Relaxed structures: amorphous Zr62Si27Al11

A learned potential made each cell by melting and quenching, and DFT then relaxed it at 0 K.

A cell of the glass, with its volume free (Al10Si26Zr60), relaxed in r2SCAN:
96
Lattice="12.4003 0 0 0 12.4003 0 0 0 12.4003" pbc="T T T"
Zr 9.418 2.75 0.131
Al 7.105 7.577 0.335
Zr 0.409 3.97 0.412
Zr 0.292 9.184 0.405
Zr 9.992 8.024 0.925
Si 4.908 8.573 1.022
Si 12.389 6.488 1.112
Al 0.687 11.931 1.145
Zr 6.829 4.46 1.176
Al 5.493 11.211 1.346
Zr 3.358 4.223 1.712
Zr 5.92 1.629 1.908
Zr 2.496 7.307 2.016
Zr 11.226 1.759 2.204
Zr 3.121 0.225 2.347
Zr 10.197 5.049 2.255
Si 8.087 6.759 2.41
Zr 7.528 9.544 2.438
Si 1.464 2.424 2.512
Zr 10.789 10.703 2.499
Si 8.526 2.872 2.748
Zr 5.376 6.496 2.753
Zr 8.46 0.208 3.159
Zr 12.155 7.893 3.303
Zr 0.675 4.897 3.515
Zr 1.71 10.141 3.52
Si 5.289 3.843 3.583
Zr 4.634 9.253 3.587
Zr 0.457 0.197 4.248
Si 3.316 5.293 4.27
Zr 5.163 11.995 4.324
Zr 7.717 4.991 4.4
Zr 9.554 7.93 4.387
Si 6.92 7.733 4.628
Si 9.124 10.534 4.66
Zr 3.116 2.378 4.772
Zr 6.792 1.986 4.948
Al 2.128 7.6 4.945
Si 11.52 9.982 5.043
Zr 9.88 2.82 5.058
Si 10.619 5.476 5.081
Al 0.242 2.785 5.35
Si 2.726 12.112 5.787
Zr 4.741 7.006 6.001
Zr 6.885 10.106 6.012
Zr 10.412 0.006 6.105
Al 3.852 9.829 6.236
Zr 5.1 4.196 6.369
Zr 11.899 7.488 6.447
Zr 1.628 5.072 6.487
Zr 8.307 6.479 6.896
Al 7.764 0.274 7.053
Zr 0.799 10.458 7.115
Zr 9.724 9.404 7.218
Zr 4.892 0.98 7.321
Zr 7.839 3.13 7.393
Zr 0.896 1.046 7.455
Si 3.007 3.025 7.648
Zr 10.905 4.275 7.755
Zr 2.256 7.985 7.853
Zr 5.726 8.451 8.377
Si 10.358 6.884 8.565
Al 6.24 5.658 8.662
Si 5.996 11.234 8.702
Si 11.174 11.441 8.673
Si 0.422 6.102 8.804
Zr 3.401 5.67 8.911
Zr 3.41 10.876 8.911
Zr 10.084 1.439 9.238
Al 2.945 1.245 9.43
Zr 8.546 10.96 9.394
Al 7.174 1.243 9.488
Zr 5.024 3.248 9.651
Zr 1.064 3.432 9.651
Zr 11.256 9.006 9.978
Zr 8.288 4.213 10.075
Zr 8.249 7.497 10.092
Si 3.704 8.365 10.168
Si 1.514 9.384 10.18
Zr 0.853 11.989 10.427
Si 10.929 3.559 10.451
Zr 11.11 6.019 11.069
Zr 4.948 0.276 11.184
Zr 1.666 6.794 11.225
Zr 5.97 9.756 11.169
Si 2.903 4.377 11.35
Zr 4.923 6.315 11.539
Si 11.916 1.666 11.672
Si 6.901 2.324 11.696
Si 8.721 9.663 11.705
Zr 10.648 11.65 11.885
Zr 2.337 1.746 12.244
Si 4.755 3.03 12.287
Si 8.819 5.733 12.29
Zr 7.88 12.207 12.278
Zr 3.026 10.217 12.38

A cell of the glass, with its volume free (Al12Si27Zr62), relaxed in r2SCAN:
101
Lattice="12.6121 0 0 0 12.6121 0 0 0 12.6121" pbc="T T T"
Zr 11.469 10.229 0.363
Zr 5.047 6.551 0.474
Si 1.405 9.104 0.483
Al 4.033 12.466 0.568
Si 11.203 0.216 0.711
Zr 6.615 1.435 0.688
Al 4.882 3.782 0.72
Zr 12.493 2.57 0.806
Al 2.333 5.02 0.821
Zr 12.263 6.877 1.021
Zr 7.145 8.672 1.086
Zr 4.095 9.702 1.183
Si 9.285 6.636 1.346
Zr 1.336 11.811 1.369
Zr 2.792 2.227 1.534
Zr 9.488 2.173 1.606
Zr 7.423 4.631 1.561
Si 6.061 11.539 1.816
Zr 8.737 11.754 1.782
Zr 2.441 7.365 2.484
Zr 9.902 8.832 2.79
Al 0.18 9.355 2.805
Si 5.161 7.805 2.944
Al 5.36 2.476 2.988
Zr 11.405 11.811 3.223
Si 11.514 2.705 3.263
Zr 0.98 4.559 3.321
Zr 10.22 5.011 3.389
Zr 4.413 5.067 3.362
Zr 3.944 12.509 3.503
Zr 0.984 1.09 3.666
Zr 7.491 6.658 3.691
Zr 7.292 0.617 3.882
Al 12.328 7.078 3.873
Si 3.58 9.495 3.895
Zr 6.369 10.104 3.984
Si 3.036 2.664 4.198
Zr 7.681 3.557 4.462
Al 1.442 10.994 4.63
Al 9.101 11.106 4.775
Zr 10.086 1.267 5.046
Si 10.067 7.165 5.07
Al 8.279 8.639 5.549
Zr 1.968 7.96 5.614
Zr 11.559 9.512 5.605
Zr 12.56 2.97 5.703
Zr 5.209 2.646 5.819
Si 5.507 12.566 5.806
Zr 5.331 7.946 5.914
Zr 2.586 4.664 5.953
Si 5.605 5.261 5.976
Al 12.328 12.503 6.024
Zr 3.806 10.615 6.277
Zr 12.047 5.909 6.394
Zr 2.555 1.049 6.506
Zr 8.362 5.656 6.636
Si 10.012 3.396 6.784
Zr 7.929 1.35 6.862
Zr 7.251 10.735 6.941
Si 3.755 6.491 7.454
Si 0.273 8.232 7.688
Si 7.333 8.004 7.864
Zr 10.056 11.597 7.923
Si 1.081 3.429 8.064
Al 6.526 3.845 8.148
Zr 10.151 8.317 8.117
Zr 0.567 10.952 8.172
Zr 11.694 1.55 8.3
Zr 5.196 0.765 8.45
Si 3.144 11.59 8.61
Zr 3.724 3.655 8.658
Zr 2.86 8.807 8.722
Zr 1.498 6.077 8.769
Zr 5.335 9.964 8.867
Zr 11.258 4.669 9.033
Si 7.563 12.018 9.212
Al 2.012 1.085 9.394
Zr 8.934 2.783 9.444
Zr 8.494 5.968 9.495
Zr 5.393 6.716 9.557
Zr 7.838 9.253 10.136
Si 10.626 10.247 10.239
Zr 0.253 8.721 10.476
Si 6.891 1.278 10.587
Si 11.15 2.367 10.937
Zr 1.172 3.486 10.851
Zr 12.348 12.403 10.865
Zr 6.55 4.065 11.072
Si 12.494 6.023 11.122
Zr 4.295 1.898 11.223
Si 3.827 4.767 11.153
Zr 2.602 10.855 11.192
Zr 9.337 0.04 11.251
Si 4.979 8.844 11.354
Zr 2.569 7.222 11.573
Zr 10.104 7.744 11.571
Zr 6.253 11.404 11.692
Si 7.581 6.534 11.928
Si 1.871 0.975 11.976
Zr 9.999 4.627 12.05
Si 8.848 10.177 12.349

A cell of the glass, with its volume free (Al10Si27Zr61), relaxed in r2SCAN:
98
Lattice="12.4957 0 0 0 12.4957 0 0 0 12.4957" pbc="T T T"
Zr 12.304 10.354 0.121
Zr 0.985 0.953 0.156
Zr 7.41 7.874 0.316
Si 10.065 8.655 0.29
Zr 8.546 11.054 0.293
Zr 9.875 5.469 0.712
Zr 4.858 3.801 0.763
Si 0.074 5.295 0.765
Si 4.431 8.54 1
Si 6.036 12.168 1.191
Zr 2.088 7.193 1.333
Zr 8.069 2.077 1.382
Zr 11.225 2.785 1.491
Si 10.754 12.377 1.481
Zr 3.164 10.999 1.638
Al 11.801 7.795 1.714
Si 7.434 5.037 1.922
Zr 1.849 3.673 1.989
Zr 6.472 9.571 2.338
Zr 5.017 6.334 2.53
Zr 4.109 1.358 2.772
Zr 10.118 10.073 2.821
Zr 0.464 0.155 2.946
Al 7.711 11.984 3.008
Si 6.176 3.183 3.087
Zr 8.591 7.236 3.227
Zr 11.752 5.732 3.623
Zr 9.198 3.663 3.829
Al 2.186 6.098 3.81
Zr 3.802 8.885 3.806
Zr 0.776 9.089 3.797
Zr 10.02 0.637 3.926
Al 5.199 11.508 4.008
Al 12.024 2.922 4.108
Si 1.866 2.001 4.312
Si 6.219 7.929 4.61
Zr 6.699 5.224 4.683
Zr 4.038 3.705 4.758
Si 11.753 11.141 4.881
Zr 2.382 11.641 4.936
Zr 6.975 1.437 4.988
Si 9.447 5.932 5.371
Zr 10.397 8.615 5.458
Zr 7.462 10.381 5.455
Zr 1.279 4.323 5.894
Zr 3.902 6.62 5.918
Al 0.537 7.186 6.085
Zr 12.293 1.044 6.222
Si 9.549 1.861 6.221
Si 2.43 9.07 6.239
Al 2.67 1.894 6.636
Zr 11.068 4.279 6.74
Zr 7.456 6.986 6.876
Zr 4.771 12.173 6.858
Zr 7.955 3.84 6.979
Zr 5.042 9.057 6.953
Zr 9.876 11.626 6.978
Si 5.427 4.802 7.077
Al 5.157 2.415 7.239
Zr 0.114 10.04 7.167
Si 1.753 12.257 7.476
Si 8.754 9.199 7.723
Zr 7.389 0.945 7.958
Zr 10.878 7.497 8.227
Si 0.457 2.865 8.259
Zr 2.922 4.279 8.268
Zr 2.138 7.6 8.604
Al 4.761 6.525 8.67
Zr 10.241 2.045 8.863
Al 0.238 5.416 8.888
Zr 6.766 10.711 8.895
Zr 3.054 10.623 8.961
Si 6.981 5.318 9.068
Zr 9.766 5.052 9.471
Si 5.093 0.269 9.65
Zr 2.481 1.396 9.582
Si 7.84 3.109 9.606
Si 9.136 12.138 9.604
Zr 12.463 12.13 9.585
Si 4.685 8.726 9.736
Zr 7.264 7.843 9.791
Si 0.286 9.347 9.794
Zr 5.13 3.267 10.026
Zr 10.096 9.739 10.194
Zr 12.399 3.373 11.057
Zr 2.255 5.563 11.133
Si 9.459 7.102 11.066
Zr 7.293 0.979 11.186
Zr 12.147 7.18 11.254
Zr 4.817 6.599 11.545
Zr 2.473 8.809 11.478
Si 2.344 11.512 11.455
Zr 10.563 0.673 11.597
Si 9.562 3.151 11.597
Si 2.672 3.028 11.735
Zr 7.364 4.878 11.688
Zr 5.321 10.446 11.692
Zr 4.223 0.953 12.212

A cell of the glass, with its volume free (Al12Si27Zr63), relaxed in r2SCAN:
102
Lattice="12.6574 0 0 0 12.6574 0 0 0 12.6574" pbc="T T T"
Zr 6.029 0.011 0.061
Zr 3.142 3.938 0.142
Al 9.934 6.444 0.162
Zr 3.385 1.227 0.293
Zr 10.8 0.762 0.437
Zr 0.015 5.607 0.573
Si 8.543 11.389 0.582
Zr 5.397 8.267 0.661
Si 11.047 8.587 0.837
Zr 2.736 7.365 0.934
Zr 6.046 3.091 1.013
Si 7.183 5.839 1.024
Zr 8.348 8.615 1.159
Zr 3.68 10.98 1.295
Zr 0.577 2.752 1.459
Zr 0.72 12.155 1.656
Zr 9.714 4.058 2.046
Zr 0.789 8.99 2.018
Zr 8.206 1.047 2.203
Si 2.05 4.995 2.391
Si 5.191 0.577 2.482
Zr 4.738 5.827 2.485
Zr 10.515 10.913 2.546
Zr 6.691 10.828 2.588
Zr 10.552 7.327 3.105
Zr 4.049 3.025 3.158
Al 4.041 8.901 3.256
Zr 2.355 0.679 3.389
Zr 11.43 1.269 3.365
Al 12.132 4.828 3.471
Zr 7.541 6.994 3.54
Al 6.929 4.155 3.716
Si 8.672 9.457 3.887
Si 8.992 2.474 4.376
Zr 2.34 6.856 4.486
Zr 1.237 10.499 4.527
Si 12.614 8.092 4.618
Zr 4.356 11.661 4.687
Zr 1.652 3.648 4.752
Zr 9.44 5.174 4.854
Si 5.102 6.921 4.92
Zr 8.73 12.308 4.963
Zr 6.322 1.69 5.089
Zr 6.306 9.264 5.403
Al 11.446 12.063 5.508
Si 0.875 1.081 5.628
Si 3.434 1.792 5.687
Zr 11.529 2.778 5.846
Zr 10.336 8.9 5.942
Zr 4.699 4.384 6.038
Si 3.521 9.336 5.962
Zr 12.156 5.834 6.258
Si 6.312 11.992 6.284
Al 7.146 6.484 6.386
Si 2.307 5.53 6.905
Zr 2.345 11.845 6.945
Zr 8.852 3.557 7.05
Al 8.11 10.485 6.977
Si 12.581 10.57 7.03
Si 10.135 0.946 7.125
Zr 1.219 8.278 7.079
Al 9.544 6.373 7.45
Zr 4.42 7.251 7.617
Zr 1.685 2.94 7.673
Zr 4.556 0.944 7.95
Si 6.231 3.03 7.873
Zr 7.68 0.707 8.074
Zr 5.413 10.334 8.223
Zr 0.071 0.475 8.343
Si 11.801 3.98 8.311
Zr 10.339 11.202 8.267
Si 2.891 9.748 8.507
Zr 8.05 8.346 8.653
Al 11.173 8.101 8.812
Zr 6.914 5.419 9.035
Zr 0.762 6.102 9.061
Zr 3.727 4.423 9.254
Al 7.981 10.968 9.485
Si 8.118 2.997 9.584
Zr 10.6 2.011 9.657
Zr 0.466 10.246 9.707
Si 5.76 7.883 9.975
Si 6.012 12.345 10.034
Si 2.858 1.846 10.105
Zr 10.249 5.43 10.085
Zr 3.454 11.713 10.528
Zr 5.616 2.361 10.638
Zr 3.196 8.348 10.627
Si 11.064 12.125 10.602
Zr 0.647 3.531 10.726
Zr 8.407 0.574 11.131
Zr 9.818 9.555 11.173
Si 2.197 5.905 11.29
Al 7.843 7.083 11.313
Zr 0.794 0.454 11.473
Zr 0.083 7.9 11.519
Zr 6.641 9.993 11.549
Zr 5.163 5.714 11.713
Zr 8.337 3.918 12.008
Si 11.042 3.46 12.208
Si 1.732 10.132 12.235
Al 11.99 10.685 12.489

A cell of the glass, with its volume free (Al10Si27Zr61), relaxed in r2SCAN:
98
Lattice="12.4961 0 0 0 12.4961 0 0 0 12.4961" pbc="T T T"
Si 9.616 3.555 0.139
Si 11.147 7.281 0.482
Zr 11.693 1.811 0.596
Zr 9.633 11.334 0.568
Zr 2.387 4.772 0.689
Zr 5.806 5.967 0.924
Si 5.359 1.494 1.21
Si 3.392 7.315 1.214
Zr 2.492 1.728 1.38
Zr 8.485 8.537 1.537
Al 0.538 12.006 1.519
Zr 2.512 9.892 1.639
Zr 7.491 3.341 1.872
Al 4.482 3.681 1.975
Si 9.413 1.294 2.07
Zr 0.845 6.741 2.105
Zr 7.171 12.277 2.051
Si 0.272 3.955 2.178
Zr 10.365 5.278 2.265
Zr 5.533 9.451 2.622
Al 4.21 12.064 2.576
Si 7.87 6.1 2.738
Zr 11.376 8.762 3.057
Zr 10.895 11.858 3.377
Si 5.891 4.652 3.692
Zr 3.714 6.284 3.673
Al 8.297 10.32 3.665
Si 0.957 10.613 3.662
Zr 11.127 2.615 3.918
Zr 2.344 3.575 3.93
Zr 1.345 0.738 4.103
Zr 5.235 1.824 4.101
Si 6.076 11.753 4.453
Zr 12.27 5.505 4.672
Zr 9.073 7.725 4.729
Zr 8.532 0.716 4.798
Zr 8.369 4.23 4.753
Zr 1.69 8.208 4.837
Si 4.425 8.598 4.951
Zr 6.45 6.858 5.121
Zr 3.367 11.117 5.18
Si 9.771 10.595 5.614
Si 11.523 7.877 5.747
Al 11.641 0.844 5.922
Si 2.21 5.523 5.885
Si 3.115 1.642 6.019
Zr 12.398 10.409 6.029
Zr 4.65 3.92 6.2
Si 7.048 2.444 6.351
Zr 7.267 10.309 6.468
Zr 0.82 3.308 6.739
Zr 10.196 5.87 7.018
Zr 5.346 0.275 7.07
Zr 9.916 2.812 7.096
Zr 4.282 6.668 7.206
Al 4.629 9.559 7.248
Si 2.087 9.621 7.341
Zr 1.439 0.018 7.463
Al 8.071 0.468 7.525
Zr 7.288 5.033 7.495
Zr 0.727 7.069 7.663
Zr 9.824 8.885 7.865
Al 6.921 7.868 7.976
Zr 10.546 11.856 8.022
Zr 3.231 1.939 8.947
Si 4.721 4.29 8.876
Si 11.966 4.756 8.87
Zr 6.825 2.597 9.162
Zr 3.424 11.233 9.213
Zr 12.268 2.025 9.315
Si 8.779 6.631 9.288
Zr 3.288 8.12 9.402
Zr 0.424 10.075 9.439
Si 9.429 1.469 9.451
Zr 2.172 5.037 9.636
Zr 5.958 10.113 9.639
Si 5.484 0.477 9.899
Zr 9.47 4.118 9.956
Zr 8.126 11.685 10.007
Zr 11.263 7.249 10.117
Zr 6.238 6.106 10.193
Si 10.362 10.064 10.321
Al 11.015 12.426 10.878
Zr 8.162 8.633 10.981
Zr 1.439 0.025 11.254
Al 1.619 2.821 11.302
Si 2.398 10.003 11.419
Si 3.862 6.201 11.453
Zr 4.592 3.186 11.565
Si 7.176 4.005 11.674
Zr 1.417 7.457 11.707
Zr 11.985 4.773 11.893
Zr 7.953 1.37 12.002
Zr 4.924 8.685 12.005
Zr 4.553 11.855 12.205
Zr 8.782 6.08 12.263
Zr 12.111 9.81 12.475
Si 6.981 10.541 12.451

A cell of the glass, with its volume free (Al12Si27Zr63), relaxed in r2SCAN:
102
Lattice="12.6519 0 0 0 12.6519 0 0 0 12.6519" pbc="T T T"
Zr 8.617 4.35 0.318
Si 10.574 9.418 0.251
Zr 9.605 11.961 0.269
Zr 11.144 2.749 0.377
Si 1.878 0.021 0.739
Zr 0.331 10.493 0.749
Si 8.476 1.64 0.867
Zr 3.51 4.47 1.137
Zr 6.082 9.199 1.144
Zr 9.121 7.341 1.188
Zr 2.908 7.851 1.207
Zr 12.235 7.613 1.494
Zr 6.274 12.572 1.56
Si 0.937 3.453 1.659
Zr 6.361 2.976 1.975
Zr 5.851 6.093 1.959
Zr 3.461 10.773 2.085
Si 11.484 12.593 2.133
Al 8.313 10.306 2.164
Zr 3.286 1.573 2.421
Si 1.436 5.875 2.427
Si 9.418 2.993 2.527
Zr 11.245 5.011 2.612
Si 8.179 5.069 2.934
Zr 10.994 10.023 3.035
Si 1.119 9.242 3.08
Zr 8.892 0.368 3.164
Si 4.815 8.349 3.366
Zr 11.985 2.198 3.528
Zr 1.051 11.888 3.539
Si 10.444 7.476 3.636
Si 4.354 3.843 3.692
Zr 7.703 7.978 3.743
Zr 5.953 10.828 4.038
Al 5.675 1.321 4.308
Zr 1.583 3.952 4.271
Si 3.563 12.303 4.502
Zr 3.472 6.265 4.589
Zr 0.204 6.962 4.74
Al 8.876 10.601 4.771
Si 1.704 1.392 4.858
Zr 2.985 9.674 5.006
Zr 9.271 2.706 5.209
Zr 6.478 4.459 5.18
Zr 11.109 12.376 5.186
Zr 9.411 5.678 5.315
Si 11.774 4.397 5.583
Zr 12.537 9.912 5.787
Zr 7.781 0.18 5.945
Zr 6.313 7.36 6.076
Zr 9.774 8.459 6.237
Zr 3.487 2.812 6.435
Al 7.022 10.119 6.534
Zr 12.553 2.032 6.749
Si 5.99 2.104 6.846
Al 2.061 7.585 6.844
Zr 4.947 12.196 6.838
Zr 1.969 12.168 6.901
Si 10.077 1.019 7.347
Zr 1.367 4.853 7.257
Al 4.203 5.784 7.416
Si 8.377 6.265 7.679
Zr 11.426 6.454 7.726
Zr 4.513 8.994 7.655
Zr 9.959 3.823 7.904
Zr 9.436 11.011 8.003
Al 12.074 12.005 8.034
Zr 6.654 4.187 8.434
Al 7.795 8.64 8.46
Zr 7.77 1.32 8.65
Zr 0.578 9.342 8.563
Al 1.638 2.417 8.925
Si 10.379 8.629 9.065
Al 3.474 11.022 9.302
Zr 6.366 11.179 9.263
Zr 4.372 1.481 9.479
Zr 5.967 6.842 9.517
Si 0.83 6.042 9.585
Zr 2.946 7.461 9.84
Zr 10.749 1.16 10.036
Zr 3.299 4.514 10.07
Zr 11.812 4.078 10.217
Zr 1.256 12.502 10.227
Si 8.789 3.34 10.34
Zr 9.048 6.127 10.31
Si 8.716 11.966 10.394
Zr 11.342 10.805 10.614
Zr 11.953 7.765 11.062
Zr 8.489 9.234 11.132
Zr 4.978 9.134 11.212
Al 1.928 9.74 11.228
Zr 7.015 1.294 11.424
Zr 6.174 4.332 11.459
Zr 1.802 2.373 11.928
Si 6.799 11.208 11.943
Si 4.394 6.411 12.008
Zr 4.166 12.117 11.954
Si 7.036 7.021 12.09
Al 12.208 0.32 12.342
Zr 1.067 5.454 12.33
Si 4.597 2.202 12.426
Si 10.959 5.64 12.479
